Relaxed crystal structures

ErMg (Pm-3m), relaxed in r2SCAN:
{"group": "Pm-3m", "cell": {"a": 3.76}, "sites": [["Er", "1a", 0, 0, 0], ["Mg", "1b", 0.5, 0.5, 0.5]]}

ErMg2 (P63/mmc), relaxed in r2SCAN:
{"group": "P6_3/mmc", "cell": {"a": 5.99, "c": 9.752}, "sites": [["Er", "4f", "1/3", "2/3", 0.0637], ["Mg", "2a", 0, 0, 0], ["Mg", "6h", 0.8291, 0.6582, 0.25]]}

ErMg3 (Fm-3m), relaxed in r2SCAN:
{"group": "Fm-3m", "cell": {"a": 7.257}, "sites": [["Er", "4a", 0, 0, 0], ["Mg", "4b", 0.5, 0.5, 0.5], ["Mg", "8c", 0.25, 0.25, 0.25]]}

ErMgZn2 (Fm-3m), relaxed in r2SCAN:
{"group": "Fm-3m", "cell": {"a": 6.72}, "sites": [["Er", "4a", 0, 0, 0], ["Mg", "4b", 0.5, 0.5, 0.5], ["Zn", "8c", 0.25, 0.25, 0.25]]}

NaErMg2 (Fm-3m), relaxed in r2SCAN:
{"group": "Fm-3m", "cell": {"a": 7.555}, "sites": [["Er", "4a", 0, 0, 0], ["Na", "4b", 0.5, 0.5, 0.5], ["Mg", "8c", 0.25, 0.25, 0.25]]}

CaErMg2 (Fm-3m), relaxed in r2SCAN:
{"group": "Fm-3m", "cell": {"a": 7.703}, "sites": [["Er", "4a", 0, 0, 0], ["Ca", "4b", 0.5, 0.5, 0.5], ["Mg", "8c", 0.25, 0.25, 0.25]]}

NaErMg2 (Fm-3m), relaxed in PBEsol:
{"group": "Fm-3m", "cell": {"a": 7.499}, "sites": [["Er", "4a", 0, 0, 0], ["Na", "4b", 0.5, 0.5, 0.5], ["Mg", "8c", 0.25, 0.25, 0.25]]}

SrErMg2 (P4/mmm), relaxed in r2SCAN:
{"group": "P4/mmm", "cell": {"a": 3.941, "c": 8.026}, "sites": [["Er", "1a", 0, 0, 0], ["Sr", "1b", 0, 0, 0.5], ["Mg", "2h", 0.5, 0.5, 0.2132]]}

ErMg3 (Pm-3m), relaxed in PBEsol:
{"group": "Pm-3m", "cell": {"a": 4.598}, "sites": [["Er", "1a", 0, 0, 0], ["Mg", "3c", 0, 0.5, 0.5]]}

ErYbMg2 (P4/mmm), relaxed in r2SCAN:
{"group": "P4/mmm", "cell": {"a": 3.802, "c": 7.574}, "sites": [["Er", "1a", 0, 0, 0], ["Yb", "1b", 0, 0, 0.5], ["Mg", "2h", 0.5, 0.5, 0.2415]]}

ErMgTl (P-62m), relaxed in r2SCAN:
{"group": "P-62m", "cell": {"a": 7.455, "c": 4.596}, "sites": [["Er", "3f", 0.5698, 0, 0], ["Mg", "3g", 0.243, 0, 0.5], ["Tl", "2d", "1/3", "2/3", 0.5], ["Tl", "1a", 0, 0, 0]]}

SrEr2Mg5 (P4/mmm), relaxed in r2SCAN:
{"group": "P4/mmm", "cell": {"a": 5.283, "c": 7.968}, "sites": [["Er", "1a", 0, 0, 0], ["Er", "1c", 0.5, 0.5, 0], ["Sr", "1b", 0, 0, 0.5], ["Mg", "1d", 0.5, 0.5, 0.5], ["Mg", "4i", 0, 0.5, 0.243]]}
